Relaxed structures from a DFT study of gaseous Mo(C4H6)(CO); name: (butadiene)(carbonyl)molybdenum

They can include metastable forms and fragments. An ion may have rearranged or come apart. Learned potentials proposed many of the starting structures.

The neutral form of Mo(C4H6)(CO) (5 C, 6 H, 1 Mo and 1 O atoms, singlet), relaxed in ωB97X-D3(BJ):
13
pbc="F F F"
Mo -0.402 -0.526 1.121
C 1.423 0.545 0.804
C 0.548 0.838 -0.299
C -0.156 -0.164 -1.02
C -0.06 -1.566 -0.717
H 1.809 1.4 1.37
H 2.16 -0.27 0.701
H 0.207 1.869 -0.443
H -0.977 0.184 -1.656
H -0.744 -2.236 -1.25
H 0.936 -2.011 -0.552
C -1.926 0.601 1.045
O -2.817 1.336 0.895

The cation of Mo(C4H6)(CO) (5 C, 6 H, 1 Mo and 1 O atoms, charge +1, doublet), relaxed in ωB97X-D3(BJ):
13
pbc="F F F"
Mo -0.384 -0.574 1.174
C 1.434 0.493 0.739
C 0.475 0.86 -0.243
C -0.236 -0.156 -0.972
C 0.019 -1.529 -0.712
H 1.796 1.28 1.41
H 2.165 -0.304 0.544
H 0.131 1.895 -0.328
H -1.092 0.146 -1.582
H -0.681 -2.262 -1.131
H 1.048 -1.902 -0.602
C -1.912 0.661 0.945
O -2.763 1.391 0.758

The anion of Mo(C4H6)(CO) (5 C, 6 H, 1 Mo and 1 O atoms, charge -1, doublet), relaxed in ωB97X-D3(BJ):
13
pbc="F F F"
Mo -0.451 -0.531 1.125
C 1.385 0.561 0.854
C 0.578 0.841 -0.313
C -0.093 -0.155 -1.053
C -0.042 -1.563 -0.722
H 1.751 1.429 1.416
H 2.13 -0.253 0.801
H 0.247 1.873 -0.483
H -0.884 0.194 -1.727
H -0.704 -2.225 -1.295
H 0.939 -2.024 -0.512
C -1.966 0.562 1.026
O -2.89 1.291 0.883
